Relaxed structures from a DFT study of C on O's site next to C on O's site in HfO2 (P21/c); at a 4-fold site of O and a 3-fold site of O

They can include metastable forms, forms that only their symmetry keeps from distorting, and reference structures, such as a clean host or a free molecule. Many lattices were held, and may come from another functional. Learned potentials proposed many of the starting structures, and made any amorphous part.

A supercell with the defect (2 C, 32 Hf and 62 O atoms, charge -1, net moment 1 μB), relaxed in r2SCAN:
96
Lattice="1.7293 0 -10.4475 9.3624 0 5.2101 -5.1136 -10.3633 0.0068" pbc="T T T"
O -1.338 -8.603 -9.596
Hf 0.415 -2.336 -9.403
Hf -2.499 -10.134 -8.91
O -0.752 -5.948 -8.795
O 4.347 -0.862 -8.656
O 1.147 -3.768 -8.04
O 1.024 -9.019 -7.906
O 1.601 -6.486 -7.826
O 1.563 -1.306 -7.732
O 3.374 -4.314 -7.057
O -1.746 -9.525 -6.986
Hf 0.02 -5.207 -6.944
Hf 5.059 -5.435 -6.76
Hf 5.104 -0.234 -6.728
Hf 2.063 -7.961 -6.285
Hf 2.219 -2.788 -6.336
Hf 7.284 -2.812 -6.305
Hf -2.69 -7.892 -6.237
O 3.836 -6.897 -6.038
O 3.928 -1.735 -6.027
C -0.67 -6.973 -5.94
O 0.619 -3.814 -5.414
O 5.721 -9.103 -5.35
C 0.555 -6.489 -5.276
O 5.716 -3.959 -5.343
O 0.624 -9.26 -5.25
O 6.192 -6.458 -5.138
O 6.233 -1.336 -5.091
O 1.124 -1.228 -5.128
O 2.892 -8.626 -4.409
O 2.905 -3.493 -4.438
O 8.036 -3.424 -4.413
O -2.274 -8.614 -4.332
Hf -0.457 -2.37 -4.17
Hf 4.628 -7.578 -4.139
Hf 4.62 -2.395 -4.128
Hf -0.538 -7.643 -3.875
Hf 1.658 -5.045 -3.787
Hf -3.388 -10.169 -3.687
Hf 1.766 -10.183 -3.684
Hf 6.83 -4.964 -3.744
O 8.627 -0.843 -3.451
O 3.435 -6.072 -3.443
O 3.478 -0.859 -3.42
O -1.702 -6.07 -3.332
O 5.313 -9.023 -2.75
O 0.163 -3.883 -2.782
O 5.262 -3.851 -2.737
O 0.226 -9.111 -2.607
O 5.809 -6.5 -2.515
O 0.665 -1.359 -2.521
O 5.781 -1.356 -2.495
O 0.69 -6.532 -2.435
O -2.624 -9.527 -1.762
O 2.537 -9.488 -1.797
O 2.468 -4.344 -1.848
O 7.561 -4.307 -1.842
Hf 4.213 -5.401 -1.559
Hf -0.901 -5.397 -1.503
Hf 4.223 -0.229 -1.496
Hf 9.385 -0.168 -1.536
Hf 1.337 -2.832 -1.133
Hf 6.429 -2.8 -1.092
Hf 1.353 -8.005 -1.04
O -2.04 -6.959 -0.822
O 3.067 -6.906 -0.804
O 3.056 -1.754 -0.831
O 8.158 -1.705 -0.838
O -0.228 -3.913 -0.153
O -0.247 -9.107 -0.053
O 4.886 -9.083 -0.121
O 4.856 -3.922 -0.125
O 0.251 -6.434 0.093
O 5.408 -6.412 0.096
O 0.251 -1.235 0.088
O 5.355 -1.249 0.119
O 2.088 -8.628 0.835
O 2.084 -3.45 0.77
O 7.176 -3.454 0.801
Hf 3.851 -7.568 1.059
Hf -1.321 -7.536 1.107
Hf 3.789 -2.372 1.08
Hf 0.94 -4.978 1.474
Hf 5.996 -4.953 1.534
Hf 0.89 -10.129 1.56
O 2.662 -6.036 1.766
O 7.73 -0.847 1.775
O 4.434 -9.041 2.503
O 4.428 -3.841 2.499
O 4.927 -6.535 2.718
O 4.931 -1.333 2.726
O 1.604 -9.502 3.444
O 6.729 -4.324 3.445
Hf 8.451 -0.203 3.677
Hf 5.574 -7.997 4.14
O 7.295 -1.733 4.373

A supercell with the defect (2 C, 32 Hf and 62 O atoms, charge -1, net moment 1 μB), relaxed in HSE06:
96
Lattice="1.7293 0 -10.4475 9.3624 0 5.2101 -5.1136 -10.3633 0.0068" pbc="T T T"
O -1.328 -8.622 -9.615
Hf 0.409 -2.336 -9.401
Hf -2.498 -10.134 -8.91
O -0.766 -5.971 -8.769
O 4.333 -0.882 -8.638
O 1.151 -3.773 -8.045
O 1.032 -9.019 -7.914
O 1.591 -6.483 -7.822
O 1.552 -1.305 -7.724
O 3.384 -4.297 -7.075
O -1.74 -9.506 -7.004
Hf 0.021 -5.212 -6.939
Hf 5.053 -5.437 -6.758
Hf 5.097 -0.235 -6.73
Hf 2.065 -7.964 -6.286
Hf 2.222 -2.789 -6.336
Hf 7.286 -2.812 -6.304
Hf -2.678 -7.888 -6.228
O 3.824 -6.879 -6.02
O 3.913 -1.716 -6.006
C -0.675 -6.963 -5.923
O 5.732 -9.101 -5.361
O 5.728 -3.961 -5.352
O 0.629 -3.81 -5.42
O 0.644 -9.266 -5.266
C 0.553 -6.488 -5.267
O 6.18 -6.461 -5.13
O 6.221 -1.343 -5.082
O 1.112 -1.226 -5.12
O 2.917 -3.511 -4.458
O 2.904 -8.645 -4.43
O 8.049 -3.447 -4.435
O -2.257 -8.634 -4.346
Hf -0.461 -2.368 -4.171
Hf 4.622 -7.579 -4.14
Hf 4.616 -2.397 -4.127
Hf -0.541 -7.637 -3.87
Hf 1.662 -5.04 -3.784
Hf -3.384 -10.168 -3.686
Hf 1.77 -10.183 -3.687
Hf 6.834 -4.965 -3.743
O 3.423 -6.091 -3.424
O 3.466 -0.88 -3.4
O 8.611 -0.865 -3.431
O -1.711 -6.082 -3.314
O 5.312 -9.035 -2.769
O 0.175 -3.884 -2.79
O 5.271 -3.855 -2.747
O 0.234 -9.113 -2.616
O 5.8 -6.501 -2.505
O 0.655 -1.357 -2.513
O 5.771 -1.356 -2.487
O 0.679 -6.53 -2.425
O 2.481 -4.325 -1.867
O 7.574 -4.285 -1.861
O -2.61 -9.506 -1.78
O 2.547 -9.469 -1.817
Hf 4.211 -5.402 -1.56
Hf -0.904 -5.395 -1.502
Hf 4.221 -0.229 -1.497
Hf 9.381 -0.165 -1.537
Hf 1.343 -2.833 -1.133
Hf 6.435 -2.8 -1.092
Hf 1.359 -8.006 -1.04
O -2.053 -6.936 -0.803
O 3.057 -6.888 -0.784
O 3.042 -1.733 -0.811
O 8.148 -1.687 -0.819
O -0.217 -3.911 -0.161
O -0.234 -9.104 -0.061
O 4.899 -9.077 -0.129
O 4.867 -3.919 -0.135
O 0.241 -6.434 0.1
O 5.402 -6.413 0.107
O 0.236 -1.236 0.097
O 5.342 -1.249 0.126
O 2.097 -3.471 0.75
O 2.1 -8.646 0.816
O 7.186 -3.468 0.783
Hf 3.849 -7.567 1.058
Hf -1.325 -7.534 1.105
Hf 3.783 -2.371 1.079
Hf 0.943 -4.978 1.475
Hf 6.001 -4.949 1.534
Hf 0.895 -10.128 1.56
O 2.649 -6.054 1.785
O 7.719 -0.865 1.793
O 4.446 -9.043 2.494
O 4.44 -3.842 2.49
O 4.916 -6.533 2.726
O 4.918 -1.329 2.734
O 1.617 -9.485 3.423
O 6.743 -4.302 3.424
Hf 8.447 -0.204 3.676
Hf 5.578 -7.997 4.14
O 7.281 -1.712 4.393

A supercell with the defect (2 C, 32 Hf and 62 O atoms, charge -1, net moment 1 μB), relaxed in PBEsol:
96
Lattice="1.7293 0 -10.4475 9.3624 0 5.2101 -5.1136 -10.3633 0.0068" pbc="T T T"
O -1.336 -8.604 -9.598
Hf 0.416 -2.331 -9.403
Hf -2.501 -10.131 -8.91
O -0.756 -5.946 -8.798
O 4.346 -0.863 -8.653
O 1.149 -3.767 -8.039
O 1.024 -9.021 -7.905
O 1.602 -6.486 -7.824
O 1.562 -1.308 -7.734
O 3.376 -4.315 -7.059
O -1.741 -9.524 -6.988
Hf 0.02 -5.208 -6.952
Hf 5.06 -5.441 -6.76
Hf 5.108 -0.238 -6.728
Hf 2.059 -7.964 -6.284
Hf 2.217 -2.795 -6.335
Hf 7.281 -2.817 -6.306
Hf -2.683 -7.893 -6.238
O 3.834 -6.897 -6.037
O 3.924 -1.734 -6.025
C -0.659 -6.983 -5.941
O 0.615 -3.821 -5.412
O 5.721 -9.104 -5.347
C 0.547 -6.482 -5.275
O 5.715 -3.958 -5.343
O 0.623 -9.254 -5.248
O 6.192 -6.458 -5.141
O 6.231 -1.331 -5.093
O 1.123 -1.23 -5.129
O 2.894 -8.624 -4.41
O 2.906 -3.494 -4.439
O 8.037 -3.424 -4.413
O -2.276 -8.607 -4.33
Hf -0.456 -2.367 -4.169
Hf 4.631 -7.573 -4.138
Hf 4.619 -2.39 -4.127
Hf -0.539 -7.642 -3.87
Hf 1.656 -5.045 -3.789
Hf -3.392 -10.165 -3.688
Hf 1.766 -10.177 -3.683
Hf 6.824 -4.959 -3.746
O 3.435 -6.071 -3.442
O 3.475 -0.857 -3.419
O 8.626 -0.841 -3.449
O -1.701 -6.068 -3.334
O 0.164 -3.883 -2.78
O 5.316 -9.022 -2.746
O 5.262 -3.848 -2.735
O 0.228 -9.111 -2.604
O 5.808 -6.501 -2.518
O 0.664 -1.359 -2.522
O 5.78 -1.356 -2.497
O 0.692 -6.532 -2.434
O 2.471 -4.346 -1.851
O -2.623 -9.528 -1.765
O 2.539 -9.488 -1.798
O 7.561 -4.311 -1.842
Hf 4.217 -5.406 -1.558
Hf -0.898 -5.401 -1.502
Hf 4.224 -0.233 -1.495
Hf 9.388 -0.173 -1.535
Hf 1.335 -2.839 -1.136
Hf 6.426 -2.803 -1.092
Hf 1.351 -8.01 -1.039
O -2.041 -6.959 -0.822
O 3.065 -6.906 -0.802
O 3.053 -1.754 -0.83
O 8.157 -1.706 -0.838
O -0.227 -3.914 -0.15
O -0.247 -9.108 -0.051
O 4.888 -9.084 -0.119
O 4.856 -3.922 -0.124
O 0.249 -6.434 0.094
O 5.408 -6.41 0.092
O 0.249 -1.234 0.086
O 5.355 -1.248 0.117
O 2.091 -8.628 0.835
O 2.087 -3.451 0.767
O 7.177 -3.452 0.8
Hf 3.856 -7.565 1.058
Hf -1.321 -7.532 1.11
Hf 3.791 -2.368 1.08
Hf 0.94 -4.974 1.472
Hf 5.993 -4.948 1.533
Hf 0.889 -10.123 1.56
O 2.661 -6.037 1.767
O 7.728 -0.847 1.777
O 4.433 -9.04 2.506
O 4.429 -3.841 2.501
O 4.928 -6.536 2.716
O 4.932 -1.335 2.723
O 1.604 -9.499 3.445
O 6.732 -4.324 3.443
Hf 8.452 -0.207 3.678
Hf 5.572 -8.002 4.139
O 7.291 -1.732 4.374

A supercell with the defect (2 C, 32 Hf and 62 O atoms, charge -1, net moment 1 μB), relaxed in RPBE:
96
Lattice="1.7293 0 -10.4475 9.3624 0 5.2101 -5.1136 -10.3633 0.0068" pbc="T T T"
O -1.364 -8.562 -9.56
Hf 0.42 -2.335 -9.407
Hf -2.501 -10.133 -8.911
O -0.729 -5.91 -8.84
O 4.374 -0.819 -8.692
O 1.138 -3.763 -8.032
O 1.01 -9.016 -7.893
O 1.617 -6.492 -7.83
O 1.58 -1.312 -7.745
O -1.766 -9.556 -6.95
Hf 0.013 -5.207 -6.95
O 3.35 -4.352 -7.024
Hf 5.063 -5.436 -6.763
Hf 5.11 -0.23 -6.726
Hf 2.054 -7.952 -6.278
Hf 2.215 -2.791 -6.333
Hf 7.28 -2.813 -6.303
Hf -2.674 -7.879 -6.241
O 3.856 -6.932 -6.072
O 3.953 -1.773 -6.066
C -0.648 -7 -5.965
O 0.604 -3.832 -5.405
O 5.705 -9.106 -5.339
C 0.561 -6.489 -5.287
O 5.698 -3.96 -5.333
O 0.595 -9.255 -5.226
O 6.207 -6.454 -5.151
O 6.247 -1.323 -5.101
O 1.14 -1.23 -5.14
O 2.858 -8.578 -4.364
O 2.88 -3.458 -4.402
O 8.011 -3.384 -4.367
O -2.304 -8.566 -4.297
Hf -0.454 -2.372 -4.17
Hf 4.631 -7.577 -4.138
Hf 4.619 -2.393 -4.129
Hf -0.531 -7.645 -3.88
Hf 1.649 -5.057 -3.797
Hf -3.39 -10.167 -3.69
Hf 1.764 -10.183 -3.678
Hf 6.823 -4.965 -3.745
O 3.459 -6.031 -3.483
O 3.503 -0.815 -3.458
O 8.659 -0.794 -3.496
O -1.675 -6.032 -3.37
O 0.148 -3.881 -2.774
O 5.306 -9.013 -2.735
O 5.249 -3.844 -2.727
O 0.214 -9.106 -2.591
O 5.823 -6.507 -2.529
O 0.68 -1.364 -2.534
O 5.795 -1.36 -2.504
O 0.712 -6.536 -2.449
O 2.515 -9.532 -1.755
O 2.445 -4.383 -1.813
O 7.529 -4.365 -1.796
O -2.654 -9.572 -1.723
Hf 4.215 -5.401 -1.56
Hf -0.899 -5.399 -1.505
Hf 4.223 -0.23 -1.492
Hf 9.393 -0.169 -1.539
Hf 1.333 -2.835 -1.137
Hf 6.426 -2.802 -1.09
Hf 1.349 -8.008 -1.036
O -2.01 -7.005 -0.863
O 3.084 -1.796 -0.87
O 8.185 -1.748 -0.88
O 3.09 -6.946 -0.843
O 4.876 -9.09 -0.114
O -0.242 -3.916 -0.144
O 4.84 -3.927 -0.114
O -0.264 -9.114 -0.037
O 0.264 -6.431 0.084
O 5.422 -6.405 0.079
O 0.268 -1.229 0.074
O 5.374 -1.246 0.112
O 2.058 -3.408 0.806
O 7.152 -3.418 0.839
O 2.066 -8.59 0.873
Hf 3.858 -7.571 1.053
Hf -1.32 -7.538 1.111
Hf 3.793 -2.371 1.081
Hf 0.94 -4.977 1.471
Hf 5.99 -4.955 1.534
Hf 0.888 -10.128 1.565
O 2.69 -5.998 1.727
O 7.754 -0.811 1.739
O 4.419 -9.036 2.513
O 4.412 -3.837 2.511
O 4.944 -6.541 2.706
O 4.946 -1.339 2.717
O 1.579 -9.537 3.487
O 6.699 -4.37 3.49
Hf 8.453 -0.202 3.676
Hf 5.572 -7.998 4.139
O 7.321 -1.777 4.332
